Relaxed structures: P-3m1 SnSe2(0001) on R-3m Bi2Se3(0001)

9 cells of SnSe2(0001) on 7 of Bi2Se3(0001), with [2-1-10] along [41-50]; the film is strained by −4.6% and −4.6% in the plane and +4.5% along its normal. The learned potential PET-MAD placed the film on the substrate, for up to three pairs of terminations. DFT then relaxed up to 6 Å on each side of the interface, with the rest of the substrate held and the rest of the film rigid, and the same atoms of each slab alone.

The strained slab of P-3m1 SnSe2(0001) alone (72 Se and 36 Sn atoms), relaxed in r2SCAN+rVV10:
108
Lattice="-2.0738 10.7757 0 -8.2951 -7.1838 0 0 0 35.84" pbc="T T F"
Se -7.466 -5.024 6.59
Se -4.7 -2.63 6.592
Se -8.157 -1.432 6.59
Se -1.937 -0.235 6.59
Se -5.392 0.961 6.592
Se -8.848 2.159 6.591
Se -2.626 3.356 6.591
Se -6.084 4.555 6.593
Se -3.319 6.949 6.591
Sn -8.156 -7.018 8.216
Sn -5.392 -4.623 8.217
Sn -8.847 -3.427 8.217
Sn -2.626 -2.229 8.217
Sn -6.083 -1.032 8.217
Sn -9.539 0.165 8.217
Sn -3.318 1.362 8.216
Sn -6.775 2.559 8.217
Sn -4.008 4.955 8.217
Se -4.011 -0.635 9.85
Se -4.702 2.957 9.849
Se -8.159 4.154 9.85
Se -2.628 8.944 9.85
Se -6.777 -3.028 9.852
Se -7.468 0.561 9.851
Se -1.246 1.76 9.85
Se -1.936 5.351 9.851
Se -5.393 6.548 9.851
Se -7.466 -5.026 13.034
Se -4.701 -2.631 13.034
Se -8.157 -1.434 13.034
Se -1.936 -0.237 13.034
Se -5.392 0.961 13.034
Se -8.848 2.158 13.034
Se -2.627 3.355 13.034
Se -6.083 4.553 13.034
Se -3.318 6.947 13.034
Sn -8.157 -7.022 14.67
Sn -5.392 -4.628 14.67
Sn -8.849 -3.431 14.67
Sn -2.627 -2.233 14.67
Sn -6.084 -1.036 14.67
Sn -9.54 0.161 14.67
Sn -3.319 1.359 14.67
Sn -6.775 2.556 14.67
Sn -4.01 4.951 14.67
Se -6.774 -3.033 16.304
Se -4.009 -0.639 16.304
Se -7.466 0.559 16.304
Se -1.244 1.756 16.304
Se -4.701 2.953 16.304
Se -8.157 4.15 16.304
Se -1.935 5.348 16.304
Se -5.392 6.545 16.304
Se -2.627 8.94 16.304
Se -7.466 -5.026 19.534
Se -4.701 -2.631 19.534
Se -8.157 -1.434 19.534
Se -1.936 -0.237 19.534
Se -5.392 0.961 19.534
Se -8.848 2.158 19.534
Se -2.627 3.355 19.534
Se -6.083 4.553 19.534
Se -3.318 6.947 19.534
Sn -8.157 -7.022 21.171
Sn -5.392 -4.628 21.171
Sn -8.849 -3.431 21.171
Sn -2.627 -2.233 21.171
Sn -6.084 -1.036 21.171
Sn -9.54 0.161 21.171
Sn -3.319 1.359 21.171
Sn -6.775 2.556 21.171
Sn -4.01 4.951 21.171
Se -6.774 -3.033 22.804
Se -4.009 -0.639 22.804
Se -7.466 0.559 22.804
Se -1.244 1.756 22.804
Se -4.701 2.953 22.804
Se -8.157 4.15 22.804
Se -1.935 5.348 22.804
Se -5.392 6.545 22.804
Se -2.627 8.94 22.804
Se -7.457 -5.029 25.993
Se -4.692 -2.635 25.993
Se -8.148 -1.438 25.993
Se -1.927 -0.24 25.993
Se -5.383 0.957 25.993
Se -8.84 2.154 25.993
Se -2.618 3.352 25.993
Se -6.075 4.549 25.993
Se -3.309 6.944 25.993
Sn -8.149 -7.029 27.627
Sn -5.384 -4.634 27.627
Sn -8.84 -3.437 27.627
Sn -2.619 -2.24 27.627
Sn -6.075 -1.042 27.627
Sn -9.531 0.155 27.627
Sn -3.31 1.352 27.627
Sn -6.766 2.55 27.627
Sn -4.002 4.944 27.627
Se -6.767 -3.038 29.25
Se -4.002 -0.644 29.25
Se -7.459 0.554 29.25
Se -1.237 1.751 29.25
Se -4.694 2.948 29.25
Se -8.15 4.146 29.25
Se -1.928 5.343 29.25
Se -5.385 6.54 29.25
Se -2.62 8.935 29.25
